Relaxed crystal structures

Cd2Nb2O7 (Fd-3m), relaxed in HSEsol:
{"group": "Fd-3m", "origin": 2, "cell": {"a": 10.291}, "sites": [["Cd", "16c", 0, 0, 0], ["Nb", "16d", 0.5, 0.5, 0.5], ["O", "8a", 0.125, 0.125, 0.125], ["O", "48f", 0.4319, 0.125, 0.125]]}
